Relaxed structures: P42/mnm V8N(110) on Pbam PbZrO3(001)

2 cells of V8N(110) on 1 of PbZrO3(001), with [001] along [100]; the film is strained by −0.5% and −3.8% in the plane and +2.0% along its normal. The learned potential PET-MAD placed the film on the substrate, for up to three pairs of terminations. DFT then relaxed up to 6 Å on each side of the interface, with the rest of the substrate held and the rest of the film rigid, and the same atoms of each slab alone.

The interface (8 N, 72 O, 24 Pb, 64 V and 24 Zr atoms), relaxed in r2SCAN+rVV10:
192
Lattice="5.8805 0 0 0 11.8044 0 0 0 50.4" pbc="T T F"
Pb 0.816 1.592 6.828
Pb 3.758 4.315 6.828
O 4.185 7.847 7.132
O 1.24 9.854 7.131
Pb 1.85 7.668 7.17
Pb 4.792 10.034 7.165
O 4.606 2.264 7.295
O 1.671 3.641 7.294
O 0.28 0.316 8.721
O 3.228 5.578 8.727
O 0.258 6.092 8.963
O 3.192 11.617 8.959
Zr 4.489 7.271 9.098
Zr 1.544 10.436 9.097
Zr 4.364 1.495 9.232
Zr 1.427 4.406 9.231
O 2.529 8.52 9.237
O 5.467 9.186 9.236
O 2.973 2.888 9.738
O 0.034 3.013 9.736
O 4.71 1.018 11.241
Pb 1.242 1.542 11.219
Pb 4.179 4.365 11.219
O 1.774 4.884 11.242
O 4.12 7.146 11.161
Pb 1.685 7.46 11.229
Pb 4.629 10.252 11.232
O 1.182 10.557 11.16
O 0.182 2.816 13.003
O 3.122 3.086 13.003
O 2.759 8.718 13.003
O 5.699 8.989 13.003
Zr 4.36 1.469 13.268
Zr 1.42 4.433 13.268
Zr 4.46 7.371 13.268
Zr 1.52 10.335 13.268
O 2.94 0 13.448
O 0 5.902 13.448
O 0 0 13.655
O 2.94 5.902 13.655
Pb 1.189 1.45 15.313
O 4.562 1.858 15.313
O 1.622 4.045 15.313
Pb 4.129 4.452 15.313
Pb 1.752 7.352 15.313
O 4.259 7.76 15.313
O 1.319 9.947 15.313
Pb 4.692 10.354 15.313
O 0 0 16.971
O 2.94 5.902 16.971
O 2.94 0 17.178
O 0 5.902 17.178
Zr 4.36 1.469 17.359
Zr 1.42 4.433 17.359
Zr 4.46 7.371 17.359
Zr 1.52 10.335 17.359
O 0.182 2.816 17.624
O 3.122 3.086 17.624
O 2.759 8.718 17.624
O 5.699 8.989 17.624
O 4.705 1.11 19.41
Pb 1.231 1.52 19.41
Pb 4.172 4.382 19.41
O 1.764 4.792 19.41
O 4.116 7.013 19.41
Pb 1.709 7.422 19.41
Pb 4.649 10.284 19.41
O 1.176 10.694 19.41
O 0.182 2.816 21.196
O 3.122 3.086 21.196
O 2.759 8.718 21.196
O 5.699 8.989 21.196
Zr 4.36 1.469 21.461
Zr 1.42 4.433 21.461
Zr 4.46 7.371 21.461
Zr 1.52 10.335 21.461
O 2.94 0 21.641
O 0 5.902 21.641
O 0 0 21.849
O 2.94 5.902 21.849
Pb 1.189 1.45 23.506
O 4.562 1.858 23.506
O 1.622 4.045 23.506
Pb 4.129 4.452 23.506
Pb 1.752 7.352 23.506
O 4.259 7.76 23.506
O 1.319 9.947 23.506
Pb 4.692 10.354 23.506
O 0 0 25.164
O 2.94 5.902 25.164
O 0.018 5.96 25.428
O 2.959 11.746 25.429
Zr 4.44 7.418 25.546
Zr 1.5 10.289 25.545
Zr 4.36 1.454 25.557
Zr 1.419 4.449 25.557
O 2.636 8.614 25.739
O 5.576 9.093 25.738
O 0.134 2.856 25.869
O 3.074 3.046 25.869
O 4.667 0.973 27.584
Pb 1.306 1.501 27.58
Pb 4.247 4.404 27.581
O 1.726 4.93 27.584
O 4.105 7.19 27.617
O 1.164 10.518 27.617
Pb 1.719 7.299 27.655
Pb 4.658 10.408 27.651
O 0.082 2.934 29.085
O 3.022 2.971 29.086
Zr 4.452 1.607 29.624
Zr 1.512 4.296 29.625
Zr 4.482 7.351 29.673
Zr 1.542 10.359 29.671
O 0.078 0.084 29.841
O 3.009 0.057 29.787
O 0.068 5.847 29.787
O 3.016 5.822 29.84
O 2.95 8.823 29.848
O 0.01 8.888 29.848
V 0.146 5.935 31.728
V 2.919 5.933 31.736
V 3.087 11.777 31.729
V 5.861 11.778 31.736
V 2.993 8.838 31.834
V 0.052 8.873 31.834
V 4.458 1.423 32.92
V 1.527 1.514 32.909
V 4.467 4.394 32.908
V 1.516 4.484 32.921
V 4.475 7.355 33.13
V 1.535 10.357 33.131
V 1.529 7.368 33.273
V 4.47 10.345 33.273
V 0.052 2.954 34.304
V 2.993 2.955 34.303
V 0.073 0.077 34.577
V 2.99 0.075 34.576
V 0.049 5.834 34.575
V 3.013 5.832 34.576
V 0.063 8.858 34.801
V 3.003 8.855 34.801
V 1.529 1.61 36.189
V 4.47 1.61 36.228
N 0.059 2.954 36.226
N 2.999 2.954 36.226
V 1.529 4.299 36.227
V 4.469 4.298 36.188
V 1.533 6.973 36.217
V 4.474 6.977 36.215
N 1.532 8.858 36.217
N 4.473 8.856 36.217
V 1.534 10.737 36.216
V 4.474 10.741 36.219
V 0.062 8.857 37.615
V 3.002 8.857 37.615
V 0.063 0.062 37.841
V 3.004 0.062 37.841
V 0.062 5.846 37.837
V 3.002 5.846 37.837
V 0.062 2.953 38.15
V 3.002 2.953 38.15
V 1.533 7.355 39.241
V 4.473 7.355 39.241
V 1.533 10.355 39.244
V 4.474 10.355 39.244
V 1.533 1.439 39.401
V 4.473 1.439 39.401
V 1.534 4.469 39.398
V 4.474 4.469 39.398
V 0.064 8.853 40.563
V 3.004 8.853 40.563
V 0.062 5.942 40.809
V 3.003 5.942 40.809
V 0.061 11.765 40.808
V 3.001 11.765 40.808
V 0.062 2.956 40.999
V 3.002 2.956 40.999
V 1.528 7.571 42.289
V 4.468 7.571 42.289
V 1.527 10.138 42.288
V 4.467 10.138 42.288
N 1.532 2.952 42.375
N 4.473 2.952 42.375
V 1.533 1.017 42.473
V 4.473 1.017 42.473
V 1.533 4.886 42.474
V 4.473 4.886 42.474
N 0.056 8.854 42.638
N 2.996 8.854 42.638
V 0.064 2.946 43.61
V 3.004 2.946 43.61

The strained slab of P42/mnm V8N(110) alone (8 N and 64 V atoms), relaxed in r2SCAN+rVV10:
72
Lattice="5.8805 0 0 0 11.8044 0 0 0 25.6" pbc="T T F"
V 0.089 6.104 6.88
V 3.029 6.104 6.88
V 0.087 11.611 6.88
V 3.027 11.611 6.88
V 0.087 8.857 6.978
V 3.028 8.858 6.978
V 1.559 1.438 8.019
V 4.499 1.438 8.02
V 1.559 4.476 8.02
V 4.5 4.476 8.02
V 1.559 7.356 8.343
V 4.499 7.356 8.343
V 1.558 10.363 8.344
V 4.499 10.363 8.344
V 0.089 2.957 9.399
V 3.03 2.957 9.399
V 0.089 0.101 9.678
V 3.029 0.101 9.678
V 0.089 5.816 9.678
V 3.029 5.816 9.678
V 0.089 8.86 9.916
V 3.029 8.861 9.916
V 1.559 1.616 11.296
V 4.5 1.616 11.296
N 0.089 2.958 11.33
N 3.029 2.958 11.33
V 1.559 4.3 11.294
V 4.5 4.3 11.294
V 1.559 6.978 11.327
V 4.499 6.978 11.327
N 1.559 8.861 11.326
N 4.499 8.861 11.326
V 1.559 10.744 11.328
V 4.5 10.744 11.328
V 0.089 8.861 12.72
V 3.029 8.861 12.72
V 0.09 0.066 12.947
V 3.03 0.066 12.947
V 0.089 5.85 12.943
V 3.029 5.85 12.943
V 0.089 2.957 13.255
V 3.029 2.957 13.255
V 1.56 7.359 14.347
V 4.5 7.359 14.347
V 1.56 10.359 14.349
V 4.5 10.359 14.349
V 1.56 1.443 14.507
V 4.5 1.443 14.507
V 1.56 4.473 14.503
V 4.501 4.473 14.503
V 0.09 8.857 15.668
V 3.031 8.857 15.668
V 0.089 5.946 15.914
V 3.029 5.946 15.914
V 0.088 11.769 15.913
V 3.028 11.769 15.913
V 0.089 2.96 16.104
V 3.029 2.96 16.104
V 1.554 7.575 17.394
V 4.495 7.575 17.394
V 1.553 10.141 17.393
V 4.494 10.141 17.393
N 1.559 2.956 17.48
N 4.499 2.956 17.48
V 1.56 1.021 17.578
V 4.5 1.021 17.578
V 1.56 4.89 17.58
V 4.5 4.89 17.58
N 0.082 8.858 17.743
N 3.023 8.858 17.743
V 0.09 2.95 18.716
V 3.031 2.95 18.716

The interface (8 N, 72 O, 24 Pb, 64 V and 24 Zr atoms), relaxed in r2SCAN+rVV10:
192
Lattice="5.8805 0 0 0 11.8044 0 0 0 50.4" pbc="T T F"
O 0.055 2.835 6.98
O 2.994 3.064 6.982
O 2.888 8.742 6.978
O 5.832 8.959 6.968
O 2.938 0.002 7.255
Zr 4.312 1.585 7.282
Zr 1.372 4.317 7.284
O 5.872 5.895 7.26
Zr 4.505 7.492 7.282
Zr 1.564 10.216 7.285
O 2.937 5.903 7.565
O 0.001 11.802 7.565
Pb 1.255 1.322 9.08
Pb 4.201 4.589 9.077
Pb 1.68 7.224 9.089
Pb 4.617 10.495 9.096
O 4.401 1.775 9.222
O 1.453 4.12 9.223
O 4.426 7.681 9.222
O 1.484 10.019 9.224
O 0.002 0 10.819
O 2.937 5.905 10.816
O 5.878 5.901 11.158
O 2.945 11.802 11.155
Zr 4.368 1.481 11.298
Zr 1.427 4.426 11.297
Zr 4.452 7.381 11.297
Zr 1.513 10.328 11.298
O 0.182 2.816 11.555
O 3.122 3.086 11.555
O 2.759 8.718 11.555
O 5.699 8.989 11.555
O 4.705 1.11 13.341
Pb 1.231 1.52 13.341
Pb 4.172 4.382 13.341
O 1.764 4.792 13.341
O 4.116 7.013 13.341
Pb 1.709 7.422 13.341
Pb 4.649 10.284 13.341
O 1.176 10.694 13.341
O 0.182 2.816 15.127
O 3.122 3.086 15.127
O 2.759 8.718 15.127
O 5.699 8.989 15.127
Zr 4.36 1.469 15.392
Zr 1.42 4.433 15.392
Zr 4.46 7.371 15.392
Zr 1.52 10.335 15.392
O 2.94 0 15.572
O 0 5.902 15.572
O 0 0 15.78
O 2.94 5.902 15.78
Pb 1.189 1.45 17.437
O 4.562 1.858 17.437
O 1.622 4.045 17.437
Pb 4.129 4.452 17.437
Pb 1.752 7.352 17.437
O 4.259 7.76 17.437
O 1.319 9.947 17.437
Pb 4.692 10.354 17.437
O 0 0 19.095
O 2.94 5.902 19.095
O 2.94 0 19.302
O 0 5.902 19.302
Zr 4.36 1.469 19.483
Zr 1.42 4.433 19.483
Zr 4.46 7.371 19.483
Zr 1.52 10.335 19.483
O 0.182 2.816 19.748
O 3.122 3.086 19.748
O 2.759 8.718 19.748
O 5.699 8.989 19.748
O 4.705 1.11 21.534
Pb 1.231 1.52 21.534
Pb 4.172 4.382 21.534
O 1.764 4.792 21.534
O 4.116 7.013 21.534
Pb 1.709 7.422 21.534
Pb 4.649 10.284 21.534
O 1.176 10.694 21.534
O 0.182 2.816 23.32
O 3.122 3.086 23.32
O 2.759 8.718 23.32
O 5.699 8.989 23.32
Zr 4.36 1.469 23.585
Zr 1.42 4.433 23.585
Zr 4.46 7.371 23.585
Zr 1.52 10.335 23.585
O 2.94 0 23.765
O 0 5.902 23.765
O 0 0 23.972
O 2.94 5.902 23.972
Pb 1.243 1.361 25.533
Pb 4.184 4.542 25.534
O 4.535 1.808 25.634
O 1.594 4.094 25.634
Pb 1.741 7.527 25.721
O 4.291 7.666 25.656
O 1.351 10.039 25.655
Pb 4.681 10.18 25.721
O 0.133 6.061 27.337
O 3.075 11.644 27.336
O 0.23 0.276 27.528
O 3.17 5.625 27.53
Zr 4.292 1.377 27.587
Zr 1.351 4.524 27.587
O 2.78 8.63 27.726
O 5.721 9.074 27.724
Zr 4.505 7.461 27.802
Zr 1.565 10.245 27.8
O 2.798 2.802 27.852
O 5.739 3.099 27.852
Pb 1.171 1.605 29.258
Pb 4.111 4.294 29.257
O 4.554 6.618 29.719
O 1.614 11.086 29.717
O 4.504 1.408 29.937
O 1.564 4.493 29.938
Pb 1.555 8.519 30.899
Pb 4.495 9.188 30.889
V 4.468 0.214 31.43
V 1.526 5.686 31.431
V 4.519 2.727 31.506
V 1.579 3.173 31.506
V 4.566 6.04 31.462
V 1.624 11.661 31.463
V 0.067 7.287 32.924
V 3.074 7.271 32.906
V 0.132 10.43 32.906
V 3.009 10.415 32.924
V 0.116 1.471 32.971
V 3.038 1.479 32.987
V 0.098 4.419 32.988
V 3.055 4.427 32.972
V 1.565 8.846 34.14
V 4.506 8.855 34.14
V 1.574 5.938 34.417
V 4.51 5.939 34.425
V 1.57 11.762 34.423
V 4.514 11.764 34.416
V 4.511 2.942 34.596
V 1.571 2.956 34.596
V 0.101 1.074 36.031
V 3.039 1.074 36.031
N 0.1 2.949 36.028
N 3.04 2.949 36.028
V 0.099 4.823 36.033
V 3.042 4.823 36.033
V 0.102 7.51 36.028
V 3.035 7.51 36.025
V 0.095 10.191 36.023
V 3.043 10.191 36.027
N 4.509 8.846 36.056
N 1.569 8.855 36.056
V 1.569 2.949 37.438
V 4.509 2.949 37.438
V 1.57 5.959 37.665
V 4.511 5.959 37.665
V 1.569 11.742 37.661
V 4.509 11.742 37.661
V 1.569 8.85 37.974
V 4.509 8.85 37.974
V 0.1 1.446 39.065
V 3.04 1.446 39.065
V 0.1 4.447 39.068
V 3.04 4.447 39.068
V 0.1 7.335 39.225
V 3.04 7.335 39.225
V 0.1 10.365 39.222
V 3.04 10.365 39.222
V 1.57 2.945 40.387
V 4.511 2.945 40.387
V 1.569 0.033 40.633
V 4.51 0.033 40.633
V 1.568 5.857 40.632
V 4.508 5.857 40.632
V 1.569 8.852 40.823
V 4.51 8.852 40.823
V 0.094 1.663 42.112
V 3.035 1.663 42.112
V 0.093 4.229 42.111
V 3.034 4.229 42.111
N 0.099 8.848 42.198
N 3.039 8.848 42.198
V 0.099 6.913 42.297
V 3.04 6.913 42.297
V 0.1 10.782 42.298
V 3.04 10.782 42.298
N 1.563 2.946 42.462
N 4.503 2.946 42.462
V 1.571 8.842 43.434
V 4.511 8.842 43.434

The interface (8 N, 72 O, 24 Pb, 64 V and 24 Zr atoms), relaxed in r2SCAN+rVV10:
192
Lattice="5.8805 0 0 0 11.8044 0 0 0 50.4" pbc="T T F"
Pb 1.123 1.361 6.929
Pb 4.069 4.543 6.937
Pb 1.805 7.257 6.944
Pb 4.75 10.448 6.943
O 4.814 0.945 7.067
O 1.878 4.953 7.068
O 3.997 6.843 7.07
O 1.06 10.867 7.069
O 0.334 2.697 8.749
O 3.272 3.201 8.748
O 2.614 8.608 8.749
O 5.556 9.095 8.744
Zr 4.384 1.483 9.034
Zr 1.443 4.419 9.035
Zr 4.435 7.383 9.033
Zr 1.496 10.324 9.034
O 5.875 5.896 9.102
O 2.944 11.802 9.105
O 2.935 5.903 9.572
O 5.878 11.8 9.574
Pb 1.174 1.439 11.109
O 4.551 1.85 11.097
O 1.608 4.05 11.097
Pb 4.113 4.468 11.109
Pb 1.763 7.347 11.111
O 4.275 7.749 11.096
O 1.337 9.956 11.097
Pb 4.701 10.369 11.111
O 0 0 12.761
O 2.94 5.902 12.761
O 2.94 0 12.968
O 0 5.902 12.968
Zr 4.36 1.469 13.148
Zr 1.42 4.433 13.148
Zr 4.46 7.371 13.148
Zr 1.52 10.335 13.148
O 0.182 2.816 13.414
O 3.122 3.086 13.414
O 2.759 8.718 13.414
O 5.699 8.989 13.414
O 4.705 1.11 15.2
Pb 1.231 1.52 15.2
Pb 4.172 4.382 15.2
O 1.764 4.792 15.2
O 4.116 7.013 15.2
Pb 1.709 7.422 15.2
Pb 4.649 10.284 15.2
O 1.176 10.694 15.2
O 0.182 2.816 16.985
O 3.122 3.086 16.985
O 2.759 8.718 16.985
O 5.699 8.989 16.985
Zr 4.36 1.469 17.251
Zr 1.42 4.433 17.251
Zr 4.46 7.371 17.251
Zr 1.52 10.335 17.251
O 2.94 0 17.431
O 0 5.902 17.431
O 0 0 17.638
O 2.94 5.902 17.638
Pb 1.189 1.45 19.296
O 4.562 1.858 19.296
O 1.622 4.045 19.296
Pb 4.129 4.452 19.296
Pb 1.752 7.352 19.296
O 4.259 7.76 19.296
O 1.319 9.947 19.296
Pb 4.692 10.354 19.296
O 0 0 20.954
O 2.94 5.902 20.954
O 2.94 0 21.161
O 0 5.902 21.161
Zr 4.36 1.469 21.341
Zr 1.42 4.433 21.341
Zr 4.46 7.371 21.341
Zr 1.52 10.335 21.341
O 0.182 2.816 21.606
O 3.122 3.086 21.606
O 2.759 8.718 21.606
O 5.699 8.989 21.606
O 4.705 1.11 23.392
Pb 1.231 1.52 23.392
Pb 4.172 4.382 23.392
O 1.764 4.792 23.392
O 4.116 7.013 23.392
Pb 1.709 7.422 23.392
Pb 4.649 10.284 23.392
O 1.176 10.694 23.392
O 0.222 2.799 25.189
O 2.74 8.723 25.199
O 5.688 8.976 25.186
O 3.188 3.142 25.251
Zr 1.421 4.479 25.435
Zr 4.436 7.343 25.437
Zr 4.393 1.462 25.459
Zr 1.487 10.335 25.458
O 5.822 5.859 25.595
O 2.921 0.022 25.658
O 2.889 5.945 25.725
O 5.867 11.797 25.889
Pb 4.109 4.3 27.435
Pb 1.306 1.455 27.494
O 4.486 1.959 27.482
O 1.676 4.185 27.498
Pb 1.77 7.504 27.507
O 4.182 7.622 27.503
O 1.417 9.847 27.482
Pb 4.562 10.347 27.522
O 0.001 11.803 28.982
O 2.95 11.798 28.98
Zr 4.381 1.349 29.519
Zr 1.501 10.462 29.522
Zr 1.437 4.404 29.553
Zr 4.446 7.39 29.565
O 0.05 2.838 29.707
O 2.972 2.922 29.697
O 2.934 5.903 29.703
O 2.9 8.871 29.692
O 5.831 8.966 29.696
O 0.001 5.898 29.773
V 3.036 3.006 31.615
V 5.816 2.957 31.626
V 0.062 8.847 31.62
V 2.84 8.793 31.612
V 2.938 5.901 31.698
V 0.001 5.899 31.754
V 1.48 1.441 32.8
V 4.412 1.53 32.809
V 1.463 10.27 32.807
V 4.395 10.361 32.795
V 1.473 4.399 33.021
V 4.405 7.403 33.019
V 4.413 4.412 33.161
V 1.464 7.391 33.16
V 2.937 11.801 34.19
V 5.878 11.803 34.191
V 0.013 2.876 34.466
V 2.931 2.877 34.462
V 2.946 8.924 34.461
V 5.863 8.925 34.464
V 2.938 5.902 34.689
V 5.879 5.901 34.691
V 1.468 1.342 36.075
V 4.409 1.343 36.115
V 1.469 4.021 36.104
V 4.407 4.017 36.106
N 1.468 5.901 36.105
N 4.408 5.903 36.105
V 1.469 7.785 36.106
V 4.408 7.782 36.104
V 1.467 10.458 36.115
V 4.408 10.459 36.076
N 2.938 11.803 36.113
N 5.878 11.802 36.113
V 2.938 5.902 37.503
V 5.878 5.902 37.503
V 2.938 2.89 37.725
V 5.878 2.89 37.725
V 2.939 8.911 37.729
V 5.88 8.911 37.729
V 2.938 11.802 38.038
V 5.878 11.802 38.038
V 1.469 4.399 39.129
V 4.409 4.399 39.129
V 1.469 7.399 39.132
V 4.409 7.399 39.132
V 1.469 1.513 39.286
V 4.41 1.513 39.286
V 1.469 10.288 39.289
V 4.409 10.288 39.289
V 2.939 5.898 40.451
V 5.88 5.898 40.451
V 2.938 2.986 40.697
V 5.878 2.986 40.697
V 2.937 8.809 40.696
V 5.877 8.809 40.696
V 2.938 0.001 40.887
V 5.878 0.001 40.887
V 1.463 4.615 42.177
V 4.404 4.615 42.177
V 1.462 7.182 42.175
V 4.402 7.182 42.175
N 1.468 11.8 42.262
N 4.408 11.8 42.262
V 1.469 1.931 42.362
V 4.409 1.931 42.362
V 1.468 9.866 42.361
V 4.409 9.866 42.361
N 2.932 5.899 42.526
N 5.872 5.899 42.526
V 2.939 11.795 43.498
V 5.88 11.795 43.498
